Relaxed surfaces of SiCo3MnV (R3m)

Miller indices refer to the conventional cell with roughly a = 4.7 Å, c = 11.0 Å. A slab's termination, or an adsorbate's site, needn't be the most stable one. Unless it was free, the lattice is the bulk crystal's, which may come from another functional.

A (10-11) slab (9 Co, 3 Mn, 3 Si and 3 V atoms, net moment 17.9 μB), relaxed in r2SCAN with the first 6 atoms held:
18
Lattice="4.6246 0 0 -2.2337 4.0494 0 0 0 24.6071" pbc="T T F"
Mn -1.037 3.343 11.109
Co 1.276 1.977 11.56
V 3.567 0.625 12.058
Co 1.276 0.595 13.499
Si 0.172 2.629 13.487
Co 2.487 2.645 13.499
Mn 1.356 1.93 7.35
Co 3.575 0.62 7.696
V -0.922 3.275 8.352
Co 0.131 1.294 9.632
Co 1.322 3.31 9.632
Si 2.449 1.285 9.72
Mn 3.571 0.622 14.961
Co -0.947 3.289 15.392
V 1.306 1.959 15.9
Co -0.924 1.896 17.278
Si -2.061 3.948 17.291
Co 0.285 3.942 17.278

A (10-11) slab (9 Co, 3 Mn, 3 Si and 3 V atoms, net moment 18.3 μB), relaxed in r2SCAN with the first 6 atoms held:
18
Lattice="4.6246 0 0 -2.2337 4.0494 0 0 0 24.6164" pbc="T T F"
Co 0.096 1.326 11.12
Si 2.406 1.31 11.109
Co 1.276 3.325 11.12
Mn -1.037 3.343 12.558
Co 1.276 1.977 13.01
V 3.567 0.625 13.508
Co -1.098 2.043 7.346
Si -2.212 4.036 7.298
Co 0.072 4.024 7.346
Mn 1.246 1.995 8.713
Co 3.502 0.663 9.181
V -1.044 3.347 9.724
Si 0.143 2.646 14.902
Co 1.262 0.595 14.963
Co 2.479 2.657 14.963
Mn 3.592 0.61 16.365
Co -0.928 3.278 16.902
V 1.327 1.947 17.099

A (11-20) slab (15 Co, 5 Mn, 5 Si and 5 V atoms, net moment 31.3 μB), relaxed in r2SCAN with the first 12 atoms held:
30
Lattice="4.6246 0 0 -0.1571 6.5936 0 0 0 25.1553" pbc="T T F"
V 3.449 0.824 10.822
Si 2.219 3.286 10.822
Co 4.529 3.305 10.822
Mn 1.037 5.783 10.822
Co 1.115 1.636 12.012
Co 3.348 4.933 11.983
Co 2.295 0.008 13.173
Mn 3.428 2.486 13.173
V 1.058 4.121 13.173
Si 4.452 6.583 13.173
Co 1.115 1.636 14.334
Co 3.348 4.933 14.363
Co 1.254 2.197 7.413
Co 2.944 4.465 7.359
Co 2.067 6.56 8.3
Si 4.544 0.019 8.381
Mn 3.432 2.385 8.573
V 0.927 4.208 8.686
Co 1.117 1.61 9.594
Co 3.298 4.961 9.617
V 3.438 0.799 15.442
Si 2.224 3.281 15.476
Co 4.524 3.3 15.487
Mn 1.003 5.822 15.512
Co 1.072 1.694 16.816
Co 3.335 4.901 16.783
V 0.953 4.291 17.52
Mn 3.36 2.405 17.708
Co 2.025 6.575 17.787
Si 4.488 0.056 17.876

A (0001) slab (9 Co, 3 Mn, 3 Si and 3 V atoms, net moment 18.1 μB), relaxed in r2SCAN with the first 6 atoms held:
18
Lattice="4.7025 0 0 -2.3513 4.0725 0 0 0 24.4191" pbc="T T F"
Co 1.19 0.687 11.024
Co 3.512 0.687 11.024
Co 2.351 2.698 11.024
V 0 2.715 12.437
Si 0 0 12.886
Mn 2.351 1.357 13.395
Co -1.16 2.045 7.324
Co 1.16 2.045 7.324
Co 0 4.055 7.324
V 0 0 8.521
Si 2.351 1.357 9.175
Mn 0 2.715 9.613
Co 0 1.358 14.748
Co -1.175 3.393 14.748
Co 1.175 3.393 14.748
V 2.351 1.357 16.148
Si 0 2.715 16.775
Mn 0 0 17.015

A (11-23) slab (18 Co, 6 Mn, 6 Si and 6 V atoms, net moment 36.6 μB), relaxed in r2SCAN with the first 12 atoms held:
36
Lattice="4.6246 0 0 -2.2337 7.7862 0 0 0 25.777" pbc="T T F"
Co 1.276 1.01 11.262
V 1.333 5.271 12.014
Co -0.957 6.693 12.245
Si 0.172 2.787 12.253
Co 2.487 2.795 12.27
Mn 3.587 0.318 12.524
Co -0.957 4.536 13.253
V 1.333 1.011 14.005
Co 3.667 2.433 14.237
Si 2.563 6.313 14.244
Co 0.253 6.321 14.261
Mn 1.354 3.844 14.515
Co 3.656 1.672 7.551
Si 2.362 3.511 8.189
Co 1.262 7.365 8.216
Co 0.039 3.548 8.256
V -1.011 5.92 8.285
Mn 1.277 1.029 8.563
Co 1.317 5.258 9.218
V 3.598 1.75 10.021
Co 1.287 3.17 10.237
Si 0.2 7.035 10.31
Co 2.488 7.064 10.253
Mn -1.029 4.563 10.534
Co 3.659 0.285 15.223
V -0.935 4.566 15.986
Si 2.531 2.098 16.196
Co 1.437 5.893 16.229
Co 0.254 2.047 16.325
Mn -0.894 7.335 16.433
Co 1.41 3.763 17.38
V 3.621 0.238 17.734
Co 1.502 1.359 18.185
Si 0.263 5.599 18.243
Co 2.637 5.894 18.239
Mn 3.668 3.2 18.347

A (01-12) slab (12 Co, 4 Mn, 4 Si and 4 V atoms, net moment 24.4 μB), relaxed in r2SCAN with the first 9 atoms held:
24
Lattice="4.6246 0 0 0 4.7025 0 0 0 26.9475" pbc="T T F"
V 3.567 0 11.412
Co 1.276 1.19 12.224
Co 1.276 3.512 12.224
Mn 3.587 2.351 13.074
Si 0.172 0 13.874
Co 2.487 0 13.893
V 1.333 2.351 14.709
Co 3.667 1.161 15.521
Co 3.667 3.542 15.521
Si 0.015 0 7.289
Co 2.237 0 7.302
V 1.222 2.351 8.219
Co 3.5 1.19 8.863
Co 3.5 3.513 8.863
Mn 1.22 0 9.757
Co 0.095 2.351 10.578
Si 2.42 2.351 10.599
Mn 1.333 0 16.368
Si 2.533 2.351 17.122
Co 0.245 2.351 17.251
V 3.713 0 17.967
Co 1.449 1.149 18.825
Co 1.449 3.553 18.825
Mn 3.678 2.351 19.53

A (02-21) slab (36 Co, 12 Mn, 12 Si and 12 V atoms, net moment 72 μB), relaxed in r2SCAN with the first 26 atoms held:
72
Lattice="4.7025 0 0 0 15.2191 0 0 0 26.5815" pbc="T T F"
Si 0 6.865 11.287
Si 2.351 14.474 11.287
Mn 2.351 3.44 12.046
Mn 0 11.05 12.046
Co 1.19 0.987 12.282
Co 3.512 0.987 12.282
Co 0 4.787 12.307
Co 1.161 8.597 12.282
Co 3.542 8.597 12.282
Co 2.351 12.397 12.307
V 2.351 6.181 12.543
V 0 13.79 12.543
Si 0 2.697 13.291
Si 2.351 10.306 13.291
Mn 0 6.882 14.05
Mn 2.351 14.491 14.05
Co 0 0.619 14.311
Co 1.161 4.429 14.286
Co 3.542 4.429 14.286
Co 2.351 8.229 14.311
Co 1.19 12.038 14.286
Co 3.512 12.038 14.286
V 2.351 2.013 14.546
V 0 9.622 14.546
Si 2.351 6.138 15.294
Si 0 13.748 15.294
Si 0 15.111 7.433
Mn 0 4.042 8.184
Mn 2.351 11.573 8.17
Co 0 13.045 8.208
Co 1.17 1.662 8.261
Co 3.533 1.662 8.261
Co 2.351 6.12 8.303
Co 1.223 9.035 8.252
Co 3.48 9.035 8.252
V 2.351 14.49 8.588
V 0 6.897 8.76
Si 2.351 3.451 9.207
Si 0 10.943 9.174
Mn 0 0.008 10.079
Co 1.205 5.169 10.194
Co 3.497 5.169 10.194
Mn 2.351 7.666 10.156
Co 1.145 12.751 10.234
Co 3.557 12.751 10.234
Co 2.351 1.348 10.287
Co 0 8.958 10.276
V 0 2.715 10.609
V 2.351 10.334 10.603
Mn 0 2.705 16.043
Mn 2.351 10.297 16.036
Co 1.175 0.243 16.311
Co 3.528 0.243 16.311
Co 2.351 4.065 16.315
Co 1.163 7.834 16.315
Co 3.54 7.834 16.315
Co 0 11.665 16.343
V 2.351 13.065 16.449
V 0 5.406 16.457
Si 2.351 1.997 17.335
Si 0 9.5 17.38
Mn 2.351 6.148 17.978
Mn 0 13.757 18.086
V 0 1.326 18.246
Co 1.115 3.883 18.228
Co 3.588 3.883 18.228
V 2.351 8.915 18.233
Co 0 6.933 18.264
Co 1.197 11.277 18.275
Co 3.506 11.277 18.275
Co 2.351 15.139 18.392
Si 2.351 13.071 19.106

A (01-15) slab (18 Co, 6 Mn, 6 Si and 6 V atoms, net moment 36.3 μB), relaxed in r2SCAN with the first 12 atoms held:
36
Lattice="4.7025 0 0 2.3513 7.7515 0 0 0 25.6042" pbc="T T F"
Mn 2.351 2.665 11.214
Si 4.703 1.23 11.423
Co 3.512 5.118 11.428
Co 5.893 5.118 11.428
V 4.703 7.576 11.686
Co 4.703 3.313 12.423
Mn 2.351 6.85 13.181
Co 1.161 1.552 13.395
Co 3.542 1.552 13.395
Si 4.703 5.415 13.39
V 2.351 4.01 13.653
Co 4.703 7.498 14.39
Mn 4.703 2.023 7.297
Si 2.351 0.443 7.474
Co 3.575 4.603 7.504
Co 5.83 4.603 7.504
V 2.351 6.909 7.913
Co 2.351 2.741 8.299
Mn 4.703 6.239 9.27
Co 1.2 0.977 9.453
Co 3.502 0.977 9.453
Si 2.351 4.773 9.495
V 4.703 3.34 9.724
Co 2.351 6.894 10.456
Mn 4.703 3.258 15.159
Si 2.351 1.868 15.342
Co 3.525 5.737 15.344
Co 5.88 5.737 15.344
V 4.703 0.434 15.641
Co 2.351 3.929 16.421
Mn 4.703 7.485 17.099
V 4.703 4.533 17.251
Co 1.187 2.141 17.373
Co 3.516 2.141 17.373
Si 2.351 6.003 17.396
Co 4.703 0.403 18.19

A (10-14) slab (30 Co, 10 Mn, 10 Si and 10 V atoms, net moment 60.5 μB), relaxed in r2SCAN with the first 16 atoms held:
60
Lattice="8.1003 0 0 2.6403 7.6579 0 0 0 26.1197" pbc="T T F"
Si 5.182 3.695 11.905
Co 9.248 3.706 11.903
Co 6.518 7.535 11.903
Si 10.552 7.524 11.905
Mn 5.873 1.299 13.095
Co 8.557 1.752 13.074
V 3.155 2.249 13.076
Co 7.175 3.69 13.074
Mn 3.143 5.128 13.095
Co 5.827 5.581 13.074
V 8.525 6.078 13.076
Co 4.445 7.519 13.074
Co 5.153 3.674 14.215
Si 9.187 3.663 14.216
Si 6.457 7.492 14.216
Co 10.523 7.503 14.215
Co 1.357 3.728 7.354
Si 5.128 3.664 7.381
Co 7.266 3.711 8.301
Co 8.68 1.794 8.424
Mn 3.172 5.137 8.462
Co 5.86 5.66 8.451
Co 4.549 7.549 8.497
Mn 5.979 1.423 8.578
V 3.192 2.334 8.563
V 8.492 5.992 8.646
Co 10.601 7.525 9.469
Si 6.592 7.587 9.515
Si 9.231 3.691 9.636
Co 5.262 3.783 9.63
Co 9.939 5.619 10.749
V 4.499 6.086 10.742
Mn 1.836 1.31 10.761
Co 4.534 1.78 10.785
V 7.221 2.281 10.798
Co 3.169 3.719 10.773
Mn 7.237 5.146 10.771
Co 8.549 7.548 10.75
Mn 1.766 1.264 15.446
Co 4.477 1.724 15.356
V 7.173 2.248 15.384
Co 3.064 3.644 15.393
Mn 7.146 5.058 15.399
Co 9.84 5.542 15.376
V 4.456 6.049 15.406
Co 8.451 7.495 15.359
Co 6.374 7.429 16.465
Si 10.507 7.468 16.497
Si 5.019 3.627 16.655
Co 9.177 3.678 16.664
V 2.948 2.067 17.526
V 8.41 6.087 17.532
Mn 5.795 1.271 17.631
Co 7.122 3.623 17.615
Co 8.415 1.695 17.695
Mn 3.054 5.14 17.669
Co 5.76 5.535 17.717
Co 4.341 7.453 17.838
Co 10.136 7.289 18.72
Si 6.551 7.545 18.742

A (21-31) slab (21 Co, 7 Mn, 7 Si and 7 V atoms, net moment 43.2 μB), relaxed in r2SCAN with the first 14 atoms held:
42
Lattice="4.6246 0 0 2.0766 10.1661 0 0 0 24.662" pbc="T T F"
Co 1.115 0.773 10.529
V 3.292 6.673 10.708
Co 3.348 3.987 11.263
Si 2.061 9.068 11.277
Co 4.372 9.087 11.282
Mn 3.428 1.331 11.855
Co 5.582 7.188 12.054
V 1.058 2.922 12.233
Co 1.115 0.236 12.788
Co 2.138 5.335 12.807
Si 4.452 5.316 12.802
Mn 3.271 7.746 13.38
Co 3.348 3.436 13.579
V 5.525 9.337 13.758
Mn 3.364 2.163 7.493
Co 5.476 8.827 7.684
V 0.939 4.063 7.986
Co 1.127 1.141 8.19
Co 2.005 6.418 8.167
Si 4.32 6.482 8.159
Co 3.31 4.531 8.865
Mn 3.207 8.771 8.853
V 3.407 0.293 9.375
Co 4.519 2.667 9.744
Co 5.563 7.755 9.681
Si 2.202 2.671 9.816
Mn 5.642 5.107 10.331
Si 2.216 1.568 14.269
Co 4.514 1.593 14.29
Co 5.563 6.662 14.333
Mn 1.042 4.014 14.888
Co 3.17 9.846 15.114
V 3.298 5.606 15.293
Co 3.334 2.784 15.913
Si 2.001 8.004 15.897
Co 4.3 7.981 15.909
Mn 3.37 0.223 16.319
V 1.025 1.9 16.587
Co 5.543 6.008 16.583
Co 2.104 4.103 17.313
Si 4.423 4.169 17.315
Co 3.136 9.703 17.322

A (12-32) slab (21 Co, 7 Mn, 7 Si and 7 V atoms, net moment 41.1 μB), relaxed in r2SCAN with the first 15 atoms held:
42
Lattice="6.5955 0 0 -3.1325 7.3227 0 0 0 24.6011" pbc="T T F"
V 4.205 4.794 10.635
Co 1.609 0.045 11.019
Co 0.064 3.715 11.001
Mn 2.514 2.587 11.383
Si -0.011 1.525 11.743
Co 1.719 5.169 11.734
V 4.095 0.415 12.119
Co 4.962 2.989 12.504
Co 3.417 6.659 12.485
Mn -0.729 5.531 12.868
Co 1.609 0.79 13.218
Si 3.342 4.469 13.228
V 0.852 3.359 13.604
Co 3.307 2.281 13.97
Co 1.719 5.933 13.988
Si 0.083 0.206 7.397
Co 2.267 1.255 7.406
Co 4.982 1.539 7.984
V 1.076 6.515 7.954
Co 3.372 5.305 8.169
Mn -0.785 4.088 8.496
Si 3.312 3.02 8.681
Co -1.426 6.565 8.673
V 0.883 1.848 9.321
Co 1.666 4.387 9.425
Co 3.311 0.829 9.564
Mn 2.628 6.99 9.942
Co 4.976 2.239 10.204
Si 0.1 5.91 10.307
Mn 5.781 1.194 14.33
Si 3.258 0.074 14.649
Co 4.931 3.817 14.833
V -2.401 6.39 14.874
Co 0.036 5.225 15.538
Co 1.671 1.55 15.574
Mn 2.398 4.019 15.73
Si 0.043 2.998 16.228
Co 1.903 6.568 16.202
V 4.278 1.913 16.29
Co 0.081 0.618 16.843
Co 4.327 5.215 16.831
Mn -0.539 7.07 17.114

A (10-17) slab (24 Co, 8 Mn, 8 Si and 8 V atoms, net moment 48.1 μB), relaxed in r2SCAN with the first 18 atoms held:
48
Lattice="4.7025 0 0 -2.3513 10.2134 0 0 0 26.3303" pbc="T T F"
Co 1.19 2.788 11.021
Co 3.512 2.788 11.021
Si 2.351 7.899 11.009
V 2.351 5.208 11.586
Co 2.351 0.917 11.758
Mn 0 6.823 11.981
Si 0 4.11 12.502
Co -1.19 9.212 12.514
Co 1.19 9.212 12.514
V 0 1.419 13.079
Co 2.351 7.342 13.251
Mn 2.351 3.034 13.474
Si 2.351 0.321 13.995
Co -1.161 5.423 14.007
Co 1.161 5.423 14.007
V 0 7.844 14.572
Co 0 3.553 14.744
Mn 2.351 9.458 14.966
Co 2.351 2.189 7.391
Mn 0 8.05 7.601
Co 1.164 0.199 8.006
Co 3.539 0.199 8.006
Si 0 5.077 8.03
V 0 2.514 8.611
Co 2.351 8.546 8.712
Mn 2.351 4.176 8.997
Co -1.192 6.573 9.428
Co 1.192 6.573 9.428
Si 2.351 1.458 9.551
V 0 8.944 10.144
Co 0 4.723 10.278
Mn 0 0.378 10.442
Co 1.187 1.632 15.464
Co 3.516 1.632 15.464
Si 2.351 6.766 15.505
V 2.351 4.026 16.071
Co 0 9.951 16.18
Mn 0 5.675 16.458
Co -1.198 8.081 17.048
Co 1.198 8.081 17.048
Si 0 2.813 17.068
V 0 0.122 17.392
Co 2.351 6.175 17.801
Mn 2.351 1.866 17.885
Co 1.196 4.279 18.38
Co 3.507 4.279 18.38
Si 0 9.529 18.457
V 0 6.699 18.714

A (20-25) slab (21 Co, 7 Mn, 7 Si and 7 V atoms, net moment 42.4 μB), relaxed in r2SCAN with the first 16 atoms held:
42
Lattice="4.7025 0 0 -2.3513 10.1061 0 0 0 24.9598" pbc="T T F"
V 2.351 1.515 10.499
Co 2.351 4.165 11.046
Co -1.161 9.201 11.065
Co 1.161 9.201 11.065
Mn 2.351 6.823 11.645
Si 0 0.936 11.806
V 0 5.201 12.007
Co 1.161 2.781 12.573
Co 3.542 2.781 12.573
Co 0 7.851 12.554
Mn 2.351 0.402 13.154
Si 2.351 4.622 13.315
V 2.351 8.886 13.516
Co 0 1.43 14.063
Co -1.19 6.466 14.082
Co 1.19 6.466 14.082
Si 2.351 9.905 7.398
V 0 4.046 7.829
Co 1.209 1.741 7.996
Co 3.493 1.741 7.996
Co 0 7.045 8.025
Mn 0 9.519 8.67
Si 2.351 3.613 8.794
V 2.351 7.845 9.048
Co 0 0.488 9.543
Co -1.192 5.53 9.452
Co 1.192 5.53 9.452
Mn 0 3.127 10.139
Si 0 7.326 10.316
Mn 0 4.081 14.665
Si 0 8.342 14.77
V 2.351 2.498 14.978
Co 1.197 0.022 15.681
Co 3.506 0.022 15.681
Co 2.351 5.153 15.667
Mn 2.351 7.786 16.089
Si 0 1.883 16.367
V 0 6.161 16.359
Co 0 8.561 17.035
Co 1.18 3.773 17.052
Co 3.523 3.773 17.052
Mn 2.351 1.497 17.446
